Relaxed crystal structures

BiI3 (R-3c), relaxed in r2SCAN+rVV10:
{"group": "R-3c", "cell": {"a": 7.471, "c": 20.692}, "sites": [["Bi", "6b", 0, 0, 0], ["I", "18e", 0.3149, 0, 0.25]]}

BiI3 (P6322), relaxed in r2SCAN+rVV10:
{"group": "P6_322", "cell": {"a": 7.465, "c": 6.904}, "sites": [["Bi", "2c", "1/3", "2/3", 0.25], ["I", "6g", 0.3143, 0, 0]]}

LiBiSnI6 (P312), relaxed in r2SCAN+rVV10:
{"group": "P312", "cell": {"a": 7.577, "c": 6.966}, "sites": [["Bi", "1a", 0, 0, 0], ["Sn", "1d", "1/3", "2/3", 0.5], ["Li", "1f", "2/3", "1/3", 0.5], ["I", "6l", 0.3473, 0.0147, 0.2453]]}

BiI2Br (Immm), relaxed in r2SCAN+rVV10:
{"group": "Immm", "cell": {"a": 4.347, "b": 12.888, "c": 5.715}, "sites": [["Bi", "2a", 0, 0, 0], ["Br", "2c", 0.5, 0.5, 0], ["I", "4h", 0, 0.3304, 0.5]]}

BiI2Br (C2/m), relaxed in r2SCAN+rVV10:
{"group": "C2/m", "cell": {"a": 15.397, "b": 4.319, "c": 10.787, "beta": 113.81}, "sites": [["Bi", "2a", 0, 0, 0], ["Bi", "2c", 0, 0, 0.5], ["I", "4i", 0.3489, 0, 0.3609], ["I", "4i", 0.3497, 0, 0.9688], ["Br", "4i", 0.0713, 0, 0.2906]]}

BiI3 (C2/m), relaxed in r2SCAN+rVV10:
{"group": "C2/m", "cell": {"a": 16.105, "b": 4.342, "c": 11.236, "beta": 118}, "sites": [["Bi", "2a", 0, 0, 0], ["Bi", "2c", 0, 0, 0.5], ["I", "4i", 0.3552, 0, 0.3368], ["I", "4i", 0.3548, 0, 0.9704], ["I", "4i", 0.092, 0, 0.3119]]}

BiI2Br (C2/m), relaxed in r2SCAN+rVV10:
{"group": "C2/m", "cell": {"a": 15.731, "b": 4.27, "c": 11.006, "beta": 120.94}, "sites": [["Bi", "2a", 0, 0, 0], ["Bi", "2c", 0, 0, 0.5], ["Br", "4i", 0.3659, 0, 0.3351], ["I", "4i", 0.3484, 0, 0.9665], ["I", "4i", 0.1057, 0, 0.3285]]}

Bi2I5Cl (Cm), relaxed in r2SCAN+rVV10:
{"group": "Cm", "cell": {"a": 15.591, "b": 4.325, "c": 10.898, "beta": 114.33}, "sites": [["Bi", "2a", 0, 0, 0], ["Bi", "2a", 0.0018, 0, 0.5224], ["I", "2a", 0.0817, 0, 0.309], ["Cl", "2a", 0.9384, 0, 0.7255], ["I", "2a", 0.6504, 0, 0.0363], ["I", "2a", 0.3523, 0, 0.9729], ["I", "2a", 0.6524, 0, 0.6605], ["I", "2a", 0.3541, 0, 0.3768]]}

BiI2Cl (C2/m), relaxed in r2SCAN+rVV10:
{"group": "C2/m", "cell": {"a": 15.013, "b": 4.331, "c": 10.473, "beta": 112.11}, "sites": [["Bi", "2a", 0, 0, 0], ["Bi", "2c", 0, 0, 0.5], ["I", "4i", 0.3447, 0, 0.376], ["I", "4i", 0.3465, 0, 0.9613], ["Cl", "4i", 0.0545, 0, 0.279]]}

Bi2I5Cl (P1), relaxed in r2SCAN+rVV10:
{"group": "P1", "cell": {"a": 8.102, "b": 8.122, "c": 8.129, "alpha": 55.18, "beta": 54.36, "gamma": 54.64}, "sites": [["Bi", "1a", 0.1667, 0.1667, 0.1667], ["Bi", "1a", 0.8245, 0.8371, 0.8393], ["Cl", "1a", 0.4261, 0.0599, 0.796], ["I", "1a", 0.7394, 0.4185, 0.0807], ["I", "1a", 0.0722, 0.75, 0.4151], ["I", "1a", 0.5805, 0.9283, 0.2616], ["I", "1a", 0.2506, 0.592, 0.9155], ["I", "1a", 0.9225, 0.2561, 0.5847]]}

Bi2I5Cl (Cm), relaxed in r2SCAN+rVV10:
{"group": "Cm", "cell": {"a": 7.545, "b": 12.764, "c": 7.399, "beta": 110.17}, "sites": [["Bi", "4b", 0, 0.1648, 0], ["Cl", "2a", 0.2022, 0, 0.2201], ["I", "2a", 0.7416, 0, 0.7301], ["I", "4b", 0.2604, 0.3308, 0.2623], ["I", "4b", 0.7529, 0.336, 0.7467]]}
